Relaxed structures: amorphous Al37Si33B30 oxynitride with 24% N

A learned potential made each cell by melting and quenching, and DFT then relaxed it at 0 K.

A cell of the glass, with its volume free (Al14B12N14O44Si13), relaxed in r2SCAN+rVV10:
97
Lattice="10.4504 0 0 0 10.4504 0 0 0 10.4504" pbc="T T T"
Si 1.764 5.025 0.341
N 0.901 6.461 0.294
O 9.77 8.687 0.275
O 8.742 2.595 0.375
Al 8.194 4.383 0.466
O 7.052 7.55 0.514
Al 9.598 6.863 0.8
Si 7.448 1.496 0.898
B 1.445 2.92 0.872
O 4.042 1.341 0.954
O 1.229 1.601 1.055
O 4.885 9.297 1.144
Al 6.563 8.986 1.326
N 7.869 10.35 1.442
N 2.083 3.944 1.62
Si 9.323 9.562 1.572
O 9.059 5.308 1.764
Si 4.152 0.048 1.908
O 6.861 2.428 2.098
O 9.11 8.018 2.365
O 10.389 10.323 2.448
Si 1.255 0.778 2.526
N 2.631 10.212 2.591
O 5.214 0.424 3.159
O 6.68 8.497 3.157
Al 2.503 3.264 3.293
Al 5.851 2.089 3.48
Al 9.56 5.247 3.454
B 2.722 9.093 3.531
O 4.385 3.122 3.585
N 1.223 1.981 3.681
O 0.606 6.049 3.734
Si 8.156 8.03 3.688
O 1.555 8.49 3.903
O 3.944 8.649 3.934
O 9.486 3.652 3.977
O 8.225 6.438 4.245
Al 5.465 9.374 4.222
Si 10.439 2.577 4.73
Si 1.425 7.067 4.685
B 4.107 3.965 4.757
O 8.712 8.998 4.797
N 2.702 4.017 4.898
O 6.507 1.923 5.088
O 9.469 1.449 5.332
O 2.832 6.651 5.272
N 5.051 4.709 5.464
O 6.079 7.229 5.547
O 5.978 10.09 5.686
Si 7.464 6.438 5.811
B 6.519 0.861 5.921
Al 4.43 6.453 5.853
O 0.381 7.383 5.93
N 0.663 3.416 6.138
B 2.018 3.924 6.119
O 7.326 4.922 6.3
Al 9.573 8.626 6.258
B 6.023 4.447 6.475
O 8.552 7.166 6.778
Al 8.969 1.145 6.927
O 3.927 1.906 6.876
O 3.273 9.955 6.863
O 7.197 0.921 7.184
B 10.231 3.626 7.267
O 9.653 10.024 7.282
B 3.844 0.62 7.4
N 2.738 4.205 7.413
Al 10.237 6.489 7.456
O 4.33 6.964 7.565
O 9.871 4.816 7.739
Si 4.1 3.239 7.847
N 5.629 4.041 7.796
O 9.675 2.475 7.963
O 1.576 6.256 8.1
B 2.457 5.212 8.343
B 5.459 7.213 8.341
Al 3.799 9.01 8.31
N 10.4 8.001 8.518
O 5.561 8.57 8.581
N 4.481 0.322 8.691
Al 6.478 10.291 8.665
N 6.326 6.245 8.928
B 6.211 4.765 8.951
O 7.941 9.394 9.012
Si 9.554 9.421 9.02
Si 1.329 7.442 9.336
O 4.019 2.805 9.408
O 2.612 8.379 9.416
O 10.122 0.403 9.62
Al 10.079 2.107 9.705
O 2.927 5.168 9.66
Si 4.771 1.464 9.933
B 7.267 6.704 9.943
N 6.431 1.182 10.045
O 8.518 6.036 10.009
O 6.69 4.168 10.078
O 0.822 3.471 10.152

A cell of the glass, with its volume free (Al15B11N14O44Si13), relaxed in r2SCAN+rVV10:
97
Lattice="10.3443 0 0 0 10.3443 0 0 0 10.3443" pbc="T T T"
N 0.141 0.928 0.145
O 4.656 3.366 0.083
O 8.968 6.525 0.141
O 0.255 4.606 0.318
O 6.324 1.36 0.422
Al 1.956 4.04 0.401
N 8.431 9.644 0.469
B 9.208 0.445 0.584
Al 4.512 1.735 0.664
O 2.017 2.301 0.876
Al 6.744 10.077 1.015
B 1.091 1.363 1.135
Al 7.315 2.716 1.06
O 6.156 5.602 1.094
O 3.198 7.644 1.539
B 4.219 8.399 1.534
O 8.682 1.533 1.55
Al 9.905 5.883 1.553
O 1.052 6.738 1.605
N 5.239 9.209 1.66
O 2.695 4.66 1.836
B 1.811 7.694 2.035
O 8.835 4.665 2.344
O 0.889 0.707 2.353
O 4.524 1.497 2.419
O 6.608 3.127 2.636
Al 6.188 4.854 2.632
O 6.994 0.213 2.807
B 0.561 9.805 2.809
N 1.487 8.76 2.934
Si 8.476 0.791 3.044
B 3.251 4.879 2.997
O 9.151 6.837 3.07
Al 5.197 0.019 3.195
O 4.577 4.381 3.27
N 9.503 9.696 3.515
B 8.639 5.369 3.553
Al 5.131 2.704 3.792
O 7.148 5.627 3.871
O 2.67 5.569 4.04
Si 8.852 8.059 4.105
N 9.155 1.737 4.248
O 1.154 3.035 4.272
O 7.261 8.322 4.308
O 3.761 9.849 4.442
O 3.344 2.122 4.626
O 4.793 6.964 4.59
Al 2.132 9.088 4.609
O 5.549 1.088 4.683
Si 9.891 3.225 4.706
N 9.363 4.8 4.714
Al 6.466 6.907 4.91
Si 9.877 0.353 5.06
B 2.173 2.701 5.094
O 1.124 0.104 5.183
Si 3.378 6.482 5.218
Si 4.084 0.809 5.395
O 2.374 7.686 5.54
N 9.403 7.506 5.624
O 5.584 3.399 5.653
Al 9.751 5.76 6.23
O 9.961 2.848 6.323
N 8.868 10.173 6.296
O 2.179 2.861 6.456
O 6.553 6.199 6.603
Al 5.289 4.807 6.713
N 3.688 5.639 6.668
Si 9.293 8.603 6.933
N 4.199 0.893 7.046
Al 5.635 2.184 7.047
O 1.052 5.041 7.019
O 7.152 1.428 7.237
Si 0.845 3.411 7.186
B 8.325 0.81 7.275
O 0.511 8.707 7.385
N 8.889 5.375 7.819
Si 2.533 5.503 7.881
Si 7.604 6.467 7.943
O 5.149 3.633 8.106
O 1.637 0.892 8.164
N 8.245 8.056 8.174
Si 3.194 0.359 8.354
O 9.163 0.996 8.357
O 2.909 9.1 8.435
O 1.939 6.781 8.62
Si 1.485 8.325 8.619
O 0.428 3.01 8.69
Si 0.288 1.365 8.894
N 2.913 4.359 9.089
B 4.226 3.792 9.219
O 6.579 5.999 9.154
Al 9.269 4.929 9.546
O 3.835 0.784 9.744
Al 9.13 8.196 9.868
O 0.519 8.561 9.878
O 7.671 4.104 10.253
B 6.775 5.274 10.307

A cell of the glass, with its volume free (Al14B12N14O44Si13), relaxed in r2SCAN+rVV10:
97
Lattice="10.4916 0 0 0 10.4916 0 0 0 10.4916" pbc="T T T"
Al 7.616 4.215 0.13
Al 4.444 8.601 0.131
Al 0.374 0.675 0.187
O 8.205 2.421 0.19
B 0.883 8.421 0.388
Al 0.137 5.618 0.469
O 5.874 9.372 0.628
O 0.923 9.675 0.867
O 9.066 4.985 0.953
O 4.038 7.169 1.043
O 10.357 7.562 0.976
Si 4.287 2.99 1.282
O 1.18 4.511 1.263
O 10.209 1.746 1.388
B 8.947 2.099 1.433
O 4.505 4.627 1.38
O 2.794 2.839 1.938
N 6.999 4.423 2.056
O 8.44 9.675 2.106
N 5.634 2.331 2.168
B 1.958 3.935 2.183
O 8.142 7.006 2.205
Si 9.236 8.248 2.192
B 6.897 2.958 2.326
Si 8.388 5.405 2.426
Si 3.595 7.314 2.606
N 8.191 2.223 2.709
O 2.092 6.73 2.765
O 3.721 8.925 2.797
Al 5.555 5.011 3.205
Al 7.947 0.351 3.454
O 1.986 4.437 3.476
O 4.591 6.424 3.456
O 10.126 8.227 3.534
Al 5.016 1.958 3.82
B 1.991 5.763 3.764
O 3.67 0.903 3.913
N 9.142 4.991 3.862
Al 9.311 3.171 4.116
O 0.319 2.228 4.166
Si 3.601 9.809 4.182
O 4.87 3.629 4.419
N 6.522 1.135 4.699
N 6.617 5.328 4.83
O 8.719 10.056 4.782
Si 9.4 8.592 4.987
O 2.332 9.293 4.962
O 2.04 6.161 5.052
O 8.279 7.424 5.135
B 0.682 1.55 5.188
Si 8.234 5.789 5.199
N 5.03 9.568 5.174
B 5.739 0.249 5.46
O 8.709 2.676 5.708
Si 5.461 4.518 5.75
O 4.162 7.536 6.076
Si 3.107 6.345 6.23
B 5.016 8.552 6.172
O 10.416 8.594 6.206
N 0.977 0.89 6.285
Al 1.329 9.567 6.337
Al 7.096 2.133 6.387
O 4.067 5.061 6.4
O 8.934 5.338 6.574
O 5.501 0.959 6.796
N 6.214 3.673 7.028
B 9.281 2.476 7.07
B 4.361 1.442 7.239
O 5.867 8.726 7.24
O 2.169 6.699 7.463
N 10.449 3.118 7.562
N 3.254 1.828 7.757
N 8.24 1.764 7.769
Al 1.32 1.949 7.786
O 6.701 6.31 7.776
O 2.179 9.463 7.861
Al 9.81 4.789 7.986
Si 6.754 4.748 8.219
Si 6.266 7.711 8.427
O 8.219 4.454 8.927
Si 1.812 6.371 8.993
B 2.384 9.076 9.094
N 0.294 5.716 9.191
Si 8.267 1.187 9.326
O 4.965 7.374 9.375
O 7.3 8.528 9.379
Al 3.263 1.168 9.525
O 1.519 1.385 9.543
O 3.008 5.458 9.584
O 9.534 0.308 9.662
O 6.915 0.392 9.686
O 6.022 4.775 9.766
N 1.772 7.964 9.826
O 3.411 9.841 9.824
B 6.751 9.598 10.124
O 4.291 2.214 10.381
Al 4.486 5.728 10.408

A cell of the glass, with its volume free (Al16B12N14O47Si13), relaxed in r2SCAN+rVV10:
102
Lattice="10.5399 0 0 0 10.5399 0 0 0 10.5399" pbc="T T T"
Al 3.495 8.755 0.046
O 9.995 8.224 0.236
O 8.017 0.487 0.331
Si 7.53 5.067 0.539
Al 2.337 6.458 0.462
Si 10.099 6.619 0.494
Al 0.618 9.46 0.463
O 6.211 6.116 0.555
O 4.144 10.203 0.555
Al 5.399 3.231 0.68
O 0.239 2.369 0.816
O 1.944 8.311 1.089
O 5.715 1.717 1.556
Al 4.168 0.885 1.698
O 2.728 1.843 1.798
Al 7.45 1.092 1.862
Si 1.161 1.566 1.881
Al 4.566 6.311 1.891
O 0.719 10.517 1.896
O 5.075 4.412 2.05
O 8.055 4.857 2.063
O 2.721 6.204 2.152
N 10.384 6.517 2.272
O 4.748 8.032 2.271
O 8.125 2.528 2.584
B 8.676 3.727 2.638
O 8.412 8.004 2.709
O 6.548 9.945 2.723
Al 1.504 7.476 2.751
O 8.862 0.119 2.954
B 9.928 5.521 3.248
O 4.145 0.009 3.335
B 9.64 7.555 3.252
Si 5.132 9.207 3.257
O 0.691 1.809 3.42
N 9.904 4.106 3.389
Si 7.978 9.392 3.371
B 5.125 4.337 3.452
Al 0.059 10.533 3.715
O 4.552 5.695 3.779
N 0.133 8.51 3.767
O 1.978 4.742 4.193
O 9.342 6.328 4.26
Al 1.306 3.146 4.437
N 5.468 3.395 4.414
Si 3.079 5.824 4.523
O 2.422 7.331 4.473
O 1.71 10.246 4.594
Al 3.145 0.652 4.739
O 5.314 8.601 4.725
O 2.888 2.404 4.917
B 9.598 3.874 4.884
O 7.79 9.215 4.956
B 8.102 5.763 5.06
Al 1.305 8.637 5.211
N 8.317 4.352 5.287
O 9.776 0.527 5.368
N 7.078 6.567 5.438
O 0.026 3.316 5.628
Al 6.931 3.258 5.612
Si 6.669 8.137 5.556
Al 4.217 3.466 5.775
B 8.732 0.976 5.888
O 3.621 5.243 6.055
O 3.924 0.205 6.221
N 7.569 1.515 6.375
O 5.874 3.949 6.88
O 1.312 8.743 6.917
O 6.363 8.726 7.036
O 3.765 2.669 7.309
B 7.013 0.804 7.544
Si 4.178 1.071 7.511
O 2.965 7.241 7.55
Si 3.62 5.823 7.647
B 6.223 4.982 7.711
B 2.25 8.403 7.835
O 5.714 1.039 7.947
O 10.097 5.532 7.872
O 7.507 5.175 8.079
O 8.49 7.694 8.225
O 2.57 4.777 8.348
N 5.186 5.803 8.324
Si 7.273 8.779 8.374
Si 8.743 6.105 8.53
N 7.766 10.435 8.46
O 3.028 1.006 8.719
Al 0.815 4.845 8.827
Al 2.945 3.011 8.905
O 1.074 3.002 9.008
N 2.599 9.143 9
B 2.15 10.503 9.132
O 9.233 1.707 9.225
O 6.245 8.174 9.514
B 8.33 0.674 9.584
Si 5.452 6.775 9.745
N 0.948 0.303 9.78
Si 0.189 1.831 9.805
O 4.031 3.224 10.196
N 0.877 5.82 10.325
N 8.757 5.871 10.258
O 6.912 3.709 10.505
N 3.972 6.964 10.496

A cell of the glass, with its volume free (Al15B12N15O46Si14), relaxed in r2SCAN+rVV10:
102
Lattice="10.4835 0 0 0 10.4835 0 0 0 10.4835" pbc="T T T"
N 4.748 1.549 0.237
Si 6.39 1.247 0.344
O 5.592 8.395 0.286
O 8.004 9.068 0.319
O 8.77 5.204 0.414
Al 7.257 4.276 0.548
Al 2.252 2.755 0.581
O 7.286 2.548 0.675
B 1.185 9.109 0.681
O 2.358 8.777 1.239
Si 6.68 8.971 1.317
N 3.715 3.593 1.384
O 0.075 9.379 1.43
B 4.315 2.293 1.476
N 6.395 0.166 1.817
O 0.056 4.65 1.815
O 9.223 7.219 1.818
Si 9.145 5.614 2.141
O 1.541 2.516 2.274
O 7.673 4.746 2.381
Si 9.634 8.651 2.527
N 4.099 1.337 2.633
O 6.736 8.017 2.593
B 5.078 0.201 2.885
Al 2.696 9.085 2.912
O 5.601 3.602 2.97
Si 1.095 4.038 2.969
Al 4.09 4.536 3.055
O 4.485 9.334 3.099
Al 7.543 0.702 3.326
Si 2.502 1.455 3.295
O 1.842 0.02 3.378
N 2.303 5.113 3.443
N 8.77 9.871 3.448
Si 7.016 3.771 3.596
O 4.902 6.129 3.673
Al 5.431 7.828 3.735
O 7.808 2.385 3.752
N 9.51 5.65 3.895
O 2.545 7.759 3.942
N 10.143 8.115 4.083
O 5.985 0.317 4.206
N 0.155 3.43 4.258
B 10.231 6.748 4.446
Si 2.254 6.366 4.638
B 9.224 9.102 4.595
B 9.753 4.428 4.698
N 2.245 2.25 4.789
O 4.231 4.095 5.015
B 0.862 2.531 5.136
O 6.901 4.633 5.08
O 0.748 6.388 5.38
B 5.58 0.688 5.521
Al 5.037 5.671 5.471
O 5.769 7.714 5.508
O 4.643 1.632 5.582
Si 3.568 2.792 5.701
O 3.328 6.343 5.9
O 8.758 9.139 5.898
N 9.202 4.368 6.026
O 0.251 1.985 6.24
B 7.812 4.59 6.175
N 6.123 0.141 6.72
O 1.244 4.475 6.897
Al 5.994 8.766 6.941
Al 10.279 5.473 7.13
O 3.143 3.129 7.237
O 1.65 0.282 7.329
O 8.107 1.992 7.305
O 5.078 5.423 7.311
B 0.784 1.292 7.45
O 7.399 4.763 7.439
Si 9.017 8.53 7.374
Al 9.568 2.915 7.524
B 2.377 4.229 7.527
Al 3.592 6.703 7.665
N 9.916 7.19 7.682
Si 6.71 1.396 7.81
O 2.241 7.958 7.924
O 5.782 2.766 8.021
O 4.852 7.985 8.092
O 7.42 8.501 8.065
Si 6.013 4.393 8.213
O 2.862 5.198 8.414
O 0.178 1.858 8.493
Al 2.254 9.711 8.538
O 9.349 9.735 8.475
O 9.803 4.407 8.555
Al 0.748 7.621 8.856
N 6.948 0.537 9.343
Si 7.937 9.663 9.293
N 3.805 9.921 9.463
Si 4.406 8.363 9.699
O 6.158 4.761 9.77
O 1.032 9.132 9.77
O 3.621 6.943 9.992
Al 2.511 5.565 10.106
O 0.883 6.364 10.054
B 3.701 0.69 10.187
Al 10.357 4.853 10.166
O 1.491 4.054 10.272
O 2.415 1.188 10.35
